Relaxed structures: CuC2N3

In CuC2N3, one C atom in 12 was replaced by Al or Ge. All runs used one cell of 36 atoms, in which the atoms and the lattice relaxed.

CuC2N3 (Cmcm), relaxed in HSE06+D3 (VASP):
{"group": "Cmcm", "cell": {"a": 3.577, "b": 6.207, "c": 15.651}, "sites": [["C", "8f", 0, 0.1739, 0.6768], ["Cu", "4a", 0, 0, 0], ["N", "4c", 0, 0.266, 0.75], ["N", "8f", 0, 0.111, 0.6069]]}

Al substituting for C in CuC2N3 (Cmcm), 1 in 12, spin-polarized, relaxed in HSE06+D3 (VASP):
36
Lattice="0 -6.1346 -0.2266 -5.5859 -3.0673 -0.1133 0 -0.627 -15.6842" pbc="T T T"
Cu -0.041 -6.604 -15.892
Cu -3.724 -6.665 -15.77
Cu -1.821 -3.537 -15.778
N -3.724 -7.384 -14.114
N -1.852 -4.229 -14.106
N -0.01 -1.162 -13.993
C -3.724 -7.844 -13.047
C -1.804 -4.644 -13.021
C -0.058 -1.577 -12.907
N -3.724 -8.486 -11.936
N -1.753 -5.235 -11.887
N -0.109 -2.167 -11.774
C -3.724 -7.988 -10.762
C -1.696 -4.681 -10.734
C -0.166 -1.614 -10.62
N -3.724 -7.673 -9.638
N -1.629 -4.298 -9.635
N -0.233 -1.231 -9.521
Cu -3.724 -6.473 -8.272
Cu -5.187 -3.888 -7.925
Cu -2.261 -3.888 -7.925
N -3.724 -5.047 -7.198
N -5.269 -9.071 -6.353
N -2.178 -2.937 -6.127
Al -3.724 -4.174 -5.665
C -5.489 -8.447 -5.368
C -1.958 -2.312 -5.141
N -0.088 -4.65 -4.254
N -1.774 -1.582 -4.14
N -3.724 -4.344 -3.946
C -0.096 -5.053 -3.021
C -1.766 -1.986 -2.908
C -3.724 -4.871 -2.824
N -0.099 -5.324 -1.898
N -1.763 -2.257 -1.785
N -3.724 -5.335 -1.734

Al substituting for C in CuC2N3 (Cmcm), 1 in 12, spin-polarized, relaxed in rVV10 (our DFT code):
36
Lattice="0 -5.937 -0.2042 -5.3181 -2.9685 -0.1021 0 -0.5457 -15.8436" pbc="T T T"
Cu -0.027 -6.355 -16.021
Cu -3.545 -6.415 -15.937
Cu -1.746 -3.386 -15.919
N -3.545 -7.079 -14.263
N -5.306 -4.058 -14.236
N -1.784 -4.058 -14.236
C -3.545 -7.526 -13.177
C -1.749 -4.454 -13.13
C -0.024 -1.486 -13.028
N -3.545 -8.193 -12.068
N -1.717 -5.055 -11.986
N -0.056 -2.086 -11.884
C -3.545 -7.714 -10.873
C -1.632 -4.486 -10.826
C -0.141 -1.517 -10.723
N -3.545 -7.472 -9.719
N -1.523 -4.111 -9.715
N -0.25 -1.142 -9.613
Cu -3.545 -6.323 -8.315
Cu -5.071 -3.669 -7.971
Cu -2.02 -3.669 -7.971
N -3.545 -4.868 -7.285
N -5.102 -8.685 -6.4
N -1.989 -2.748 -6.196
Al -3.545 -4.043 -5.719
C -5.276 -8.089 -5.373
C -1.815 -2.152 -5.169
N -0.066 -4.412 -4.227
N -1.707 -1.444 -4.125
N -3.545 -4.191 -3.981
C -0.078 -4.876 -3.003
C -3.545 -4.741 -2.86
C -1.695 -1.908 -2.901
N -0.08 -5.171 -1.873
N -3.545 -5.22 -1.764
N -1.693 -2.202 -1.771

Al substituting for C in CuC2N3 (Cmcm), 1 in 12, spin-polarized, relaxed in r2SCAN+D3(BJ) (our DFT code):
36
Lattice="0 -5.8333 -0.1813 -5.2559 -2.9167 -0.0906 0 -0.4845 -15.5699" pbc="T T T"
Cu 0 -6.217 -15.735
Cu -3.504 -6.243 -15.632
Cu -1.752 -3.3 -15.644
N -3.504 -7.002 -14.019
N -5.239 -4.038 -14.006
N -1.769 -4.038 -14.006
C -3.504 -7.442 -12.941
C -1.734 -4.439 -12.911
C -0.018 -1.522 -12.821
N -3.504 -8.094 -11.835
N -1.706 -5.037 -11.777
N -0.046 -2.121 -11.687
C -3.504 -7.607 -10.655
C -1.622 -4.466 -10.629
C -0.13 -1.55 -10.539
N -3.504 -7.349 -9.513
N -1.519 -4.082 -9.532
N -0.233 -1.166 -9.441
Cu -3.504 -6.177 -8.154
Cu -4.963 -3.565 -7.831
Cu -2.045 -3.565 -7.831
N -3.504 -4.748 -7.115
N -5.044 -8.429 -6.283
N -1.964 -2.596 -6.101
Al -3.504 -3.854 -5.605
C -5.208 -7.842 -5.26
C -1.799 -2.008 -5.078
N -0.065 -4.225 -4.132
N -1.687 -1.308 -4.041
N -3.504 -4 -3.878
C -0.065 -4.696 -2.922
C -3.504 -4.53 -2.76
C -1.687 -1.78 -2.831
N -0.062 -5.004 -1.805
N -3.504 -4.984 -1.663
N -1.69 -2.088 -1.714

Ge substituting for C in CuC2N3 (Cmcm), 1 in 12, relaxed in HSE06+D3 (VASP):
36
Lattice="0 -6.13 -0.2848 -5.4507 -3.065 -0.1424 0 -0.7504 -15.4829" pbc="T T T"
Cu -3.634 -6.627 -15.4
N -1.793 -4.243 -14.031
N -0.023 -1.178 -13.889
N -3.634 -7.485 -13.838
C -1.756 -4.67 -12.945
C -3.634 -8.012 -12.805
C -0.061 -1.605 -12.803
N -1.707 -5.287 -11.831
N -3.634 -8.701 -11.728
N -0.11 -2.222 -11.689
C -3.634 -8.163 -10.565
C -1.754 -4.807 -10.64
C -0.062 -1.742 -10.498
N -3.634 -7.778 -9.47
N -1.785 -4.505 -9.517
N -0.032 -1.44 -9.375
Cu -3.634 -6.628 -8.075
Cu -5.153 -4.008 -7.736
Cu -2.115 -4.008 -7.736
N -3.634 -5.238 -6.919
N -5.426 -8.912 -6.591
N -1.841 -2.782 -6.306
C -5.343 -8.33 -5.588
Ge -3.634 -5.656 -5.267
C -1.925 -2.2 -5.303
N -5.21 -7.543 -4.557
N -2.058 -1.413 -4.272
N -3.634 -4.549 -3.904
C -5.337 -7.981 -3.339
C -1.931 -1.851 -3.055
C -3.634 -4.905 -2.687
N -5.432 -8.269 -2.219
N -1.835 -2.138 -1.934
N -3.634 -5.145 -1.542
Cu -0.011 -5.844 -0.365
Cu -1.806 -2.779 -0.223

Ge substituting for C in CuC2N3 (Cmcm), 1 in 12, relaxed in rVV10 (our DFT code):
36
Lattice="0 -6.0835 -0.223 -5.2278 -3.0417 -0.1115 0 -0.5828 -15.7121" pbc="T T T"
Cu -3.485 -6.507 -15.731
N -1.732 -4.142 -14.157
N -3.485 -7.282 -14.109
N -0.011 -1.1 -14.045
C -1.708 -4.542 -13.05
C -3.485 -7.75 -13.034
C -0.035 -1.5 -12.939
N -3.485 -8.413 -11.924
N -1.684 -5.155 -11.914
N -0.058 -2.113 -11.803
C -3.485 -7.868 -10.752
C -1.693 -4.611 -10.737
C -0.049 -1.57 -10.626
N -3.485 -7.527 -9.628
N -1.693 -4.273 -9.611
N -0.049 -1.231 -9.499
Cu -3.485 -6.382 -8.207
Cu -4.992 -3.763 -7.827
Cu -1.978 -3.763 -7.827
N -3.485 -4.953 -7.083
N -0.048 -5.648 -6.476
N -1.694 -2.606 -6.365
Ge -3.485 -5.507 -5.386
C -0.001 -5.219 -5.379
C -1.742 -2.177 -5.268
N -5.189 -7.555 -4.398
N -1.781 -1.471 -4.175
N -3.485 -4.342 -3.963
C -5.223 -8.046 -3.192
C -1.747 -1.962 -2.969
C -3.485 -4.813 -2.775
N -0.023 -5.296 -1.945
N -1.72 -2.254 -1.833
N -3.485 -5.185 -1.649
Cu -0.036 -5.923 -0.241
Cu -1.707 -2.881 -0.129

Ge substituting for C in CuC2N3 (Cmcm), 1 in 12, relaxed in r2SCAN+D3(BJ) (our DFT code):
36
Lattice="0 -6.0014 -0.1394 -5.1467 -3.0007 -0.0697 0 -0.3682 -15.4638" pbc="T T T"
Cu -3.431 -6.245 -15.413
N -1.71 -4.003 -13.917
N -3.431 -7.081 -13.837
N -0.005 -1.002 -13.847
C -3.431 -7.533 -12.764
C -1.688 -4.404 -12.821
C -0.028 -1.403 -12.751
N -3.431 -8.178 -11.656
N -1.669 -5.01 -11.692
N -0.047 -2.01 -11.623
C -3.431 -7.631 -10.496
C -1.671 -4.458 -10.531
C -0.044 -1.457 -10.462
N -3.431 -7.284 -9.383
N -1.669 -4.102 -9.421
N -0.047 -1.101 -9.351
Cu -3.431 -6.128 -7.991
Cu -4.905 -3.575 -7.659
Cu -1.958 -3.575 -7.659
N -3.431 -4.694 -6.899
N -0.069 -5.413 -6.301
N -1.646 -2.412 -6.231
Ge -3.431 -5.288 -5.254
C -0.017 -5.002 -5.207
C -1.699 -2.001 -5.137
N -5.121 -7.332 -4.177
N -1.741 -1.331 -4.038
N -3.431 -4.206 -3.819
C 0 -4.851 -2.925
C -1.715 -1.85 -2.856
C -3.431 -4.697 -2.65
N -0.021 -5.178 -1.809
N -1.694 -2.178 -1.739
N -3.431 -5.084 -1.539
Cu -0.029 -5.889 -0.159
Cu -1.687 -2.889 -0.089
